Relaxed surfaces of Sc2In8O11 (I4/m)

Miller indices refer to the conventional cell with roughly a = 8.8 Å, c = 9.7 Å. A slab's termination, or an adsorbate's site, needn't be the most stable one. Unless it was free, the lattice is the bulk crystal's, which may come from another functional.

A (121) slab (24 In, 33 O and 6 Sc atoms), relaxed in r2SCAN:
63
Lattice="7.8681 0 0 -1.1546 13.0311 0 0 0 24.1272" pbc="T T F"
O 7.819 0.13 7.485
O 3.687 10.502 7.532
O 5.626 5.433 7.593
O 2.618 2.922 7.705
O 0.645 8.088 7.658
Sc 4.83 12.217 7.764
In 0.642 2.081 8.019
In 3.623 4.807 8.034
In 1.672 9.966 8.05
In 6.558 7.304 8.155
O 4.816 0.5 8.358
In 6.738 4.056 8.831
In 1.861 6.76 8.82
In -0.064 11.977 8.912
In 4.771 9.274 8.98
Sc 3.646 1.792 9.101
O -0.116 5.95 9.3
O 5.749 11.224 9.294
O 4.705 3.574 9.425
O 2.728 8.669 9.381
O 1.768 0.934 9.46
O 6.85 4.035 11.1
O 1.892 6.7 11.085
O -0.234 11.989 11.12
O 3.766 1.696 11.225
O 4.603 9.514 11.172
Sc 0.005 5.84 11.396
In 2.531 8.745 11.545
In 5.543 11.485 11.468
In 4.764 3.646 11.619
In 1.744 0.917 11.668
O 6.714 7.162 12.064
In 4.97 0.375 12.459
In 0.795 10.677 12.509
In 3.028 5.578 12.583
In 0.016 2.838 12.66
Sc 5.554 8.483 12.731
O 1.793 12.627 12.902
O 5.793 2.334 13.008
O 0.955 4.809 12.956
O 3.667 7.623 13.043
O 6.577 10.288 13.027
O 4.946 0.358 14.667
O 2.831 5.654 14.747
O 0.854 10.749 14.702
O -0.19 3.099 14.833
O 5.675 8.373 14.827
Sc 1.913 12.531 15.026
In 0.788 5.049 15.147
In 5.623 2.346 15.216
In 3.698 7.563 15.307
In 6.689 10.267 15.297
O 1.897 0.792 15.769
In 6.869 7.019 15.972
In 3.887 4.357 16.077
In 1.936 9.516 16.093
In 4.917 12.242 16.109
Sc 0.729 2.107 16.363
O 2.941 11.402 16.422
O 4.913 6.235 16.469
O -0.067 8.891 16.534
O 6.762 1.162 16.642
O 1.872 3.821 16.596

A (120) slab (48 In, 66 O and 12 Sc atoms), relaxed in r2SCAN:
126
Lattice="9.7291 0 0 0 19.5559 0 0 0 24.8908" pbc="T T F"
O 0 11.777 7.446
O 2.293 1.957 7.541
O 7.436 1.957 7.541
O 2.477 13.723 7.523
O 7.252 13.723 7.523
In 1.376 0.03 7.605
In 8.353 0.03 7.605
O 2.233 5.89 7.581
O 7.496 5.89 7.581
O 2.437 9.757 7.551
O 7.293 9.757 7.551
Sc 1.869 11.743 7.601
Sc 7.86 11.743 7.601
In 1.394 15.545 7.62
In 8.335 15.545 7.62
O 2.144 17.572 7.587
O 7.585 17.572 7.587
In 1.411 7.885 7.669
In 8.318 7.885 7.669
In 1.401 3.911 7.76
In 8.328 3.911 7.76
In 3.476 1.864 9.381
In 6.253 1.864 9.381
In 3.478 5.919 9.365
In 6.251 5.919 9.365
O 2.318 0.019 9.528
O 7.411 0.019 9.528
O 2.628 3.899 9.5
O 7.101 3.899 9.5
O 2.433 7.824 9.539
O 7.297 7.824 9.539
In 3.458 9.741 9.529
In 6.271 9.741 9.529
O 2.539 11.754 9.514
O 7.19 11.754 9.514
In 3.463 13.79 9.501
In 6.266 13.79 9.501
Sc 2.985 17.582 9.505
Sc 6.744 17.582 9.505
O 2.268 15.612 9.584
O 7.461 15.612 9.584
O 4.865 17.533 9.588
O 0 3.88 11.303
O 2.58 5.884 11.439
O 7.149 5.884 11.439
O 2.329 9.767 11.436
O 7.4 9.767 11.436
In 1.39 11.762 11.391
In 8.34 11.762 11.391
In 1.392 0.129 11.523
In 8.337 0.129 11.523
O 2.613 1.947 11.46
O 7.116 1.947 11.46
Sc 1.879 3.905 11.463
Sc 7.85 3.905 11.463
In 1.398 7.731 11.45
In 8.331 7.731 11.45
O 2.446 13.662 11.459
O 7.283 13.662 11.459
O 2.242 17.627 11.49
O 7.487 17.627 11.49
In 1.391 15.586 11.614
In 8.339 15.586 11.614
In 3.474 17.659 13.277
In 6.255 17.659 13.277
O 2.418 0.028 13.432
O 7.311 0.028 13.432
In 3.466 5.958 13.441
In 6.263 5.958 13.441
Sc 2.985 9.784 13.428
Sc 6.744 9.784 13.428
O 2.251 11.742 13.431
O 7.478 11.742 13.431
In 3.472 13.561 13.368
In 6.257 13.561 13.368
O 2.622 15.618 13.401
O 7.107 15.618 13.401
In 3.475 1.927 13.5
In 6.254 1.927 13.5
O 2.536 3.922 13.455
O 7.193 3.922 13.455
O 2.285 7.805 13.452
O 7.444 7.805 13.452
O 4.865 9.81 13.588
O 0 15.712 15.303
O 2.596 17.633 15.307
O 7.133 17.633 15.307
O 2.326 1.935 15.377
O 7.403 1.935 15.377
In 1.406 3.948 15.362
In 8.323 3.948 15.362
O 2.432 5.865 15.352
O 7.297 5.865 15.352
O 2.236 9.79 15.391
O 7.493 9.79 15.391
O 2.547 13.67 15.362
O 7.182 13.67 15.362
Sc 1.879 15.663 15.386
Sc 7.85 15.663 15.386
In 1.401 19.455 15.389
In 8.328 19.455 15.389
In 1.386 7.77 15.526
In 8.343 7.77 15.526
In 1.388 11.825 15.51
In 8.341 11.825 15.51
In 3.464 9.778 17.131
In 6.266 9.778 17.131
In 3.453 5.804 17.222
In 6.276 5.804 17.222
Sc 2.996 1.946 17.29
Sc 6.733 1.946 17.29
O 2.428 3.932 17.34
O 7.301 3.932 17.34
O 2.632 7.799 17.31
O 7.097 7.799 17.31
O 2.572 11.732 17.35
O 7.157 11.732 17.35
In 3.488 13.659 17.286
In 6.241 13.659 17.286
O 2.721 15.673 17.304
O 7.008 15.673 17.304
In 3.471 17.7 17.271
In 6.258 17.7 17.271
O 4.865 1.912 17.445
O 2.387 19.522 17.368
O 7.342 19.522 17.368

A (130) slab (32 In, 44 O and 8 Sc atoms), relaxed in r2SCAN with the first 32 atoms held:
84
Lattice="9.7291 0 0 -4.8646 13.8281 0 0 0 25.9625" pbc="T T F"
Sc -1.881 11.062 11.022
O 0 11.062 11.022
Sc 1.881 11.062 11.022
O -2.589 13.022 11.281
O 2.589 13.022 11.281
In 3.475 1.007 11.518
In 6.254 1.007 11.518
O 2.589 3.025 11.828
O 7.14 3.025 11.828
In 3.475 5.035 12.029
In 6.254 5.035 12.029
O -2.432 6.914 12.404
O 2.432 6.914 12.404
In 3.475 8.793 12.78
In 6.254 8.793 12.78
O -2.589 10.803 12.981
O 2.589 10.803 12.981
In -3.475 12.821 13.291
In 3.475 12.821 13.291
O 2.589 0.806 13.528
O 7.14 0.806 13.528
O 0 2.766 13.787
Sc 1.881 2.766 13.787
Sc 7.848 2.766 13.787
O 2.589 4.725 14.046
O 7.14 4.725 14.046
In -1.389 6.538 14.284
In 1.389 6.538 14.284
O -2.276 8.556 14.593
O 2.276 8.556 14.593
In -1.389 10.566 14.794
In 1.389 10.566 14.794
O 2.313 0.095 7.208
In 3.18 1.818 7.696
In 5.974 2.242 8.032
O 2.288 3.687 7.967
O 7.396 3.709 8.032
O 4.879 5.436 8.292
Sc 2.987 5.556 8.351
Sc 6.757 5.62 8.384
O -2.355 7.532 8.525
O 2.397 7.503 8.522
In 3.482 9.294 8.865
In 6.256 9.29 8.867
In -3.301 13.24 9.014
O -2.693 11.212 9.108
O 2.744 11.273 9.121
In 3.63 13.2 9.41
O 7.227 1.302 9.489
O 2.455 1.399 9.668
In 8.351 3.243 9.977
In 1.406 3.256 9.993
O 2.284 5.274 10.228
O 7.469 5.289 10.249
In -1.369 7.326 10.516
In 1.402 7.311 10.497
O -2.58 9.08 10.821
O 2.581 9.092 10.806
O -2.422 12.461 15.134
O 2.406 12.481 15.106
In 6.218 0.469 15.544
In 3.481 0.482 15.556
O 2.614 2.507 15.718
O 7.116 2.474 15.698
In 3.461 4.516 16.075
In 6.245 4.473 16.12
O 2.265 6.306 16.232
O 7.461 6.405 16.476
O 4.858 8.31 16.475
Sc 6.696 8.427 16.475
Sc 2.946 8.39 16.734
O -2.422 10.307 16.809
O 2.371 10.356 16.758
In 3.441 12.119 16.945
In -3.467 12.145 16.961
O 7.438 0.216 17.348
O 2.267 0.252 17.352
In 8.359 2.087 17.396
In 1.434 2.197 17.46
O 7.427 3.949 17.898
O 2.384 4.038 17.976
In -1.07 5.562 18
In 1.668 5.973 18.28
O 2.502 7.732 18.571
